Relaxed structures: Pm-3m FeCo(110) on Pnnm OsP2(010)

4 cells of FeCo(110) on 3 of OsP2(010), with [001] along [001]; the film is strained by +3.6% and −4.6% in the plane and +0.5% along its normal. The learned potential PET-MAD placed the film on the substrate, for up to three pairs of terminations. DFT then relaxed up to 6 Å on each side of the interface, with the rest of the substrate held and the rest of the film rigid, and the same atoms of each slab alone.

The interface (24 Co, 24 Fe, 24 Os and 48 P atoms), relaxed in r2SCAN+rVV10:
120
Lattice="2.9312 0 0 0 15.2639 0 0 0 48" pbc="T T F"
P 2.931 4.272 7.068
P 2.931 9.36 7.068
P 2.931 14.448 7.068
Os 1.462 2.612 7.929
Os 1.462 7.7 7.929
Os 1.462 12.788 7.929
P 0 0.875 8.556
P 0 5.963 8.556
P 0 11.05 8.556
P 1.467 3.369 10.018
P 1.467 8.457 10.018
P 1.467 13.545 10.018
Os 0.001 0.004 10.775
Os 0.001 5.092 10.775
Os 0.001 10.18 10.775
P 1.468 1.694 11.51
P 1.468 6.782 11.51
P 1.468 11.87 11.51
P 0 4.26 12.961
P 0 9.348 12.961
P 0 14.436 12.961
Os 1.466 2.544 13.71
Os 1.466 7.632 13.71
Os 1.466 12.72 13.71
P 0 0.828 14.458
P 0 5.916 14.458
P 0 11.004 14.458
P 1.466 3.372 15.909
P 1.466 8.46 15.909
P 1.466 13.548 15.909
Os 0 0 16.657
Os 0 5.088 16.657
Os 0 10.176 16.657
P 1.466 1.716 17.405
P 1.466 6.804 17.405
P 1.466 11.892 17.405
P 0 4.26 18.856
P 0 9.348 18.856
P 0 14.436 18.856
Os 1.466 2.544 19.604
Os 1.466 7.632 19.604
Os 1.466 12.72 19.604
P 0 0.828 20.352
P 0 5.916 20.352
P 0 11.004 20.352
P 1.466 3.372 21.803
P 1.466 8.46 21.803
P 1.466 13.548 21.803
Os 0 0 22.551
Os 0 5.088 22.551
Os 0 10.176 22.551
P 1.466 1.716 23.3
P 1.466 6.804 23.3
P 1.466 11.892 23.3
P 0 9.343 24.748
P 0 4.259 24.756
P 0 14.425 24.75
Os 1.466 2.557 25.508
Os 1.466 7.643 25.484
Os 1.466 12.706 25.496
P 0 0.834 26.258
P 0 5.909 26.268
P 0 10.993 26.281
P 1.465 8.568 27.618
P 1.466 3.452 27.703
P 1.466 13.565 27.65
Os 0 15.242 28.401
Os 0 5.15 28.466
Os 0 10.181 28.483
P 1.466 6.958 29.047
P 1.466 1.72 29.108
P 1.465 11.959 29.155
Fe 2.931 7.88 30.822
Co 1.465 13.687 30.836
Fe 2.93 3.999 30.904
Co 1.465 9.788 30.867
Fe 2.931 11.734 30.904
Fe 2.93 0.343 30.978
Co 1.465 5.896 30.989
Co 1.465 2.191 31.208
Fe 2.93 5.975 32.925
Co 1.465 7.88 32.88
Fe 2.931 9.795 32.856
Co 1.465 11.71 32.895
Fe 2.93 13.624 32.853
Co 1.465 0.263 32.98
Co 1.465 4.077 32.98
Fe 2.93 2.176 33.072
Fe 2.93 0.234 34.944
Co 1.465 5.995 34.926
Fe 2.93 7.899 34.896
Co 1.465 9.797 34.892
Fe 2.93 11.703 34.892
Co 1.465 13.603 34.907
Co 1.465 2.165 34.981
Fe 2.93 4.092 34.954
Co 1.465 0.258 36.919
Fe 2.93 2.166 36.919
Co 1.465 4.074 36.919
Fe 2.93 5.982 36.919
Co 1.465 7.89 36.919
Fe 2.93 9.798 36.919
Co 1.465 11.706 36.919
Fe 2.93 13.614 36.919
Fe 2.93 0.258 38.928
Co 1.465 2.166 38.928
Fe 2.93 4.074 38.928
Co 1.465 5.982 38.928
Fe 2.93 7.89 38.928
Co 1.465 9.798 38.928
Fe 2.93 11.706 38.928
Co 1.465 13.614 38.928
Co 1.465 0.258 40.938
Fe 2.93 2.166 40.938
Co 1.465 4.074 40.938
Fe 2.93 5.982 40.938
Co 1.465 7.89 40.938
Fe 2.93 9.798 40.938
Co 1.465 11.706 40.938
Fe 2.93 13.614 40.938

The strained slab of Pm-3m FeCo(110) alone (24 Co and 24 Fe atoms), relaxed in r2SCAN+rVV10:
48
Lattice="2.9312 0 0 0 15.2639 0 0 0 24" pbc="T T F"
Fe 2.928 0.203 7.01
Fe 2.928 4.019 7.01
Fe 2.928 7.835 7.01
Fe 2.928 11.65 7.01
Co 1.462 2.111 7.132
Co 1.462 5.927 7.132
Co 1.462 9.742 7.132
Co 1.462 13.559 7.132
Co 1.462 0.203 9.037
Fe 2.928 2.111 9.018
Co 1.462 4.019 9.037
Fe 2.928 5.927 9.018
Co 1.462 7.835 9.037
Fe 2.928 9.742 9.018
Co 1.462 11.65 9.037
Fe 2.928 13.559 9.018
Fe 2.928 0.203 11.02
Co 1.462 2.111 11.023
Fe 2.928 4.019 11.02
Co 1.462 5.927 11.023
Fe 2.928 7.835 11.02
Co 1.462 9.742 11.023
Fe 2.928 11.65 11.02
Co 1.462 13.559 11.023
Co 1.462 0.203 13.005
Fe 2.928 2.111 13.005
Co 1.462 4.019 13.005
Fe 2.928 5.927 13.005
Co 1.462 7.835 13.005
Fe 2.928 9.742 13.005
Co 1.462 11.65 13.005
Fe 2.928 13.559 13.005
Fe 2.928 0.203 15.015
Co 1.462 2.111 15.015
Fe 2.928 4.019 15.015
Co 1.462 5.927 15.015
Fe 2.928 7.835 15.015
Co 1.462 9.742 15.015
Fe 2.928 11.65 15.015
Co 1.462 13.559 15.015
Co 1.462 0.203 17.025
Fe 2.928 2.111 17.025
Co 1.462 4.019 17.025
Fe 2.928 5.927 17.025
Co 1.462 7.835 17.025
Fe 2.928 9.742 17.025
Co 1.462 11.65 17.025
Fe 2.928 13.559 17.025
